Relaxed structures: NiMoF6

One point defect at a time was put into NiMoF6: Mo-on-Ni antisite; H interstitial; Cu interstitial. The perfect cell has 32 atoms. Its lattice was held, and the atoms relaxed.

NiMoF6 (R-3), spin-polarized, relaxed in r2SCAN:
{"group": "R-3", "cell": {"a": 5.006, "c": 13.922}, "sites": [["F", "18f", 0.0068, 0.6394, 0.2507], ["Mo", "3b", 0, 0, 0.5], ["Ni", "3a", 0, 0, 0]]}

NiMoF6 (R-3), spin-polarized, relaxed in r2SCAN+rVV10:
{"group": "R-3", "cell": {"a": 4.907, "c": 13.932}, "sites": [["F", "18f", 0.0065, 0.6512, 0.2507], ["Mo", "3b", 0, 0, 0.5], ["Ni", "3a", 0, 0, 0]]}

A neutral Mo-on-Ni antisite in NiMoF6 (R-3), 32-atom cell, spin-polarized, relaxed in r2SCAN:
{"group": "R-3", "cell": {"a": 10.013, "c": 13.922}, "sites": [["F", "18f", 0.0002, 0.8354, 0.0857], ["F", "18f", 0.0023, 0.1828, 0.2466], ["F", "18f", 0.0087, 0.3241, 0.7454], ["F", "18f", 0.0138, 0.8506, 0.4158], ["Mo", "3a", 0, 0, 0], ["Mo", "3b", 0, 0, 0.5], ["Mo", "9d", 0, 0.5, 0.5], ["Ni", "9e", 0, 0.5, 0]]}

A neutral Mo-on-Ni antisite in NiMoF6 (R-3), 32-atom cell, spin-polarized, relaxed in PBEsol:
{"group": "R-3", "cell": {"a": 10.092, "c": 13.81}, "sites": [["F", "18f", 0.0017, 0.1852, 0.2454], ["F", "18f", 0.0056, 0.1649, 0.9146], ["F", "18f", 0.0104, 0.3559, 0.411], ["F", "18f", 0.0155, 0.8534, 0.4162], ["Mo", "3a", 0, 0, 0], ["Mo", "3b", 0, 0, 0.5], ["Mo", "9d", 0, 0.5, 0.5], ["Ni", "9e", 0, 0.5, 0]]}

A neutral Mo-on-Ni antisite in NiMoF6 (R-3), 32-atom cell, spin-polarized, relaxed in r2SCAN+rVV10:
{"group": "R-3", "cell": {"a": 9.813, "c": 13.932}, "sites": [["F", "18f", 0.0021, 0.1769, 0.2472], ["F", "18f", 0.004, 0.3452, 0.4125], ["F", "18f", 0.0058, 0.8353, 0.0855], ["F", "18f", 0.0079, 0.8446, 0.4157], ["Mo", "3a", 0, 0, 0], ["Mo", "3b", 0, 0, 0.5], ["Mo", "9d", 0, 0.5, 0.5], ["Ni", "9e", 0, 0.5, 0]]}

A neutral H interstitial in NiMoF6 (R-3), 32-atom cell, spin-polarized, relaxed in r2SCAN:
{"group": "P-1", "cell": {"a": 7.413, "b": 7.413, "c": 7.413, "alpha": 84.96, "beta": 84.96, "gamma": 84.96}, "sites": [["F", "2i", 0.0546, 0.9973, 0.6403], ["F", "2i", 0.0597, 0.1738, 0.0007], ["F", "2i", 0.0671, 0.6712, 0.5016], ["F", "2i", 0.0794, 0.5019, 0.1621], ["F", "2i", 0.2457, 0.3217, 0.6838], ["F", "2i", 0.2515, 0.1814, 0.3153], ["F", "2i", 0.2519, 0.6779, 0.8165], ["F", "2i", 0.2527, 0.8222, 0.1875], ["F", "2i", 0.4264, 0.3133, 0.0034], ["F", "2i", 0.4282, 0.9961, 0.8169], ["F", "2i", 0.4287, 0.8154, 0.5041], ["F", "2i", 0.4352, 0.4978, 0.3196], ["H", "1b", 0, 0, 0.5], ["Mo", "2i", 0.0055, 0.7434, 0.2487], ["Mo", "2i", 0.4999, 0.7484, 0.7508], ["Ni", "2i", 0.0022, 0.2626, 0.2447], ["Ni", "2i", 0.4965, 0.2496, 0.7494]]}

A neutral H interstitial in NiMoF6 (R-3), 32-atom cell, spin-polarized, relaxed in PBEsol:
{"group": "P-1", "cell": {"a": 7.426, "b": 7.426, "c": 7.426, "alpha": 85.62, "beta": 85.62, "gamma": 85.62}, "sites": [["F", "2i", 0.0038, 0.4294, 0.3103], ["F", "2i", 0.0045, 0.9443, 0.8233], ["F", "2i", 0.164, 0.0773, 0.5048], ["F", "2i", 0.1847, 0.7469, 0.3203], ["F", "2i", 0.1847, 0.5685, 0.0049], ["F", "2i", 0.1961, 0.2485, 0.8214], ["F", "2i", 0.3105, 0.2525, 0.1843], ["F", "2i", 0.3127, 0.7579, 0.6791], ["F", "2i", 0.3172, 0.438, 0.4965], ["F", "2i", 0.3583, 0.9471, 0.9969], ["F", "2i", 0.4941, 0.5684, 0.1882], ["F", "2i", 0.4999, 0.9347, 0.3272], ["H", "1d", 0.5, 0, 0], ["Mo", "2i", 0.2486, 0.5003, 0.2514], ["Mo", "2i", 0.2502, 0.0057, 0.7409], ["Ni", "2i", 0.2432, 0.0019, 0.2622], ["Ni", "2i", 0.251, 0.5032, 0.7504]]}

A neutral H interstitial in NiMoF6 (R-3), 32-atom cell, spin-polarized, relaxed in r2SCAN+rVV10:
{"group": "P-1", "cell": {"a": 7.326, "b": 7.326, "c": 7.326, "alpha": 84.1, "beta": 84.1, "gamma": 84.1}, "sites": [["F", "2i", 0.0013, 0.0666, 0.1691], ["F", "2i", 0.0028, 0.4208, 0.319], ["F", "2i", 0.1574, 0.0848, 0.5023], ["F", "2i", 0.1774, 0.578, 0.0036], ["F", "2i", 0.1775, 0.7482, 0.328], ["F", "2i", 0.1811, 0.2528, 0.8282], ["F", "2i", 0.3212, 0.2508, 0.1764], ["F", "2i", 0.3223, 0.754, 0.6727], ["F", "2i", 0.3256, 0.4293, 0.4985], ["F", "2i", 0.3614, 0.9396, 0.0038], ["F", "2i", 0.4963, 0.5771, 0.1785], ["F", "2i", 0.4982, 0.9269, 0.3329], ["H", "1d", 0.5, 0, 0], ["Mo", "2i", 0.2482, 0.0054, 0.7442], ["Mo", "2i", 0.2492, 0.5, 0.2519], ["Ni", "2i", 0.244, 0.0022, 0.2633], ["Ni", "2i", 0.2508, 0.5035, 0.7507]]}

A neutral Cu interstitial in NiMoF6 (R-3), 32-atom cell, spin-polarized, relaxed in r2SCAN:
{"group": "R3", "cell": {"a": 10.013, "c": 13.922}, "sites": [["Cu", "3a", 0, 0, 0.7], ["F", "9b", 0.0027, 0.6866, 0.2529], ["F", "9b", 0.0036, 0.3233, 0.756], ["F", "9b", 0.0077, 0.845, 0.4225], ["F", "9b", 0.0193, 0.1729, 0.9177], ["F", "9b", 0.1488, 0.6723, 0.4204], ["F", "9b", 0.1665, 0.4969, 0.9218], ["F", "9b", 0.1685, 0.1538, 0.0819], ["F", "9b", 0.1717, 0.0123, 0.5904], ["Mo", "3a", 0, 0, 0.5053], ["Mo", "9b", 0.1692, 0.827, 0.8375], ["Ni", "3a", 0, 0, 0.9994], ["Ni", "9b", 0.0138, 0.5033, 0.0044]]}

A neutral Cu interstitial in NiMoF6 (R-3), 32-atom cell, spin-polarized, relaxed in PBEsol:
{"group": "R3", "cell": {"a": 10.092, "c": 13.81}, "sites": [["Cu", "3a", 0, 0, 0.7089], ["F", "9b", 0.0003, 0.811, 0.7532], ["F", "9b", 0.0049, 0.3227, 0.7549], ["F", "9b", 0.0107, 0.8491, 0.4231], ["F", "9b", 0.0215, 0.6667, 0.9195], ["F", "9b", 0.0216, 0.1737, 0.9167], ["F", "9b", 0.1641, 0.4922, 0.9217], ["F", "9b", 0.1678, 0.0138, 0.59], ["F", "9b", 0.1703, 0.1515, 0.082], ["Mo", "3a", 0, 0, 0.5051], ["Mo", "9b", 0.1711, 0.8287, 0.8375], ["Ni", "3a", 0, 0, 0.9995], ["Ni", "9b", 0.012, 0.5031, 0.004]]}

A neutral Cu interstitial in NiMoF6 (R-3), 32-atom cell, spin-polarized, relaxed in r2SCAN+rVV10:
{"group": "R3", "cell": {"a": 9.813, "c": 13.932}, "sites": [["Cu", "3a", 0, 0, 0.691], ["F", "9b", 0.0016, 0.8391, 0.422], ["F", "9b", 0.0038, 0.6812, 0.2542], ["F", "9b", 0.0042, 0.3425, 0.4221], ["F", "9b", 0.0141, 0.1733, 0.9187], ["F", "9b", 0.1544, 0.6755, 0.4225], ["F", "9b", 0.1642, 0.0028, 0.2554], ["F", "9b", 0.166, 0.4926, 0.2551], ["F", "9b", 0.168, 0.1599, 0.0825], ["Mo", "3a", 0, 0, 0.5045], ["Mo", "9b", 0.1685, 0.8261, 0.8382], ["Ni", "3a", 0, 0, 0.9999], ["Ni", "9b", 0.0144, 0.5028, 0.0047]]}
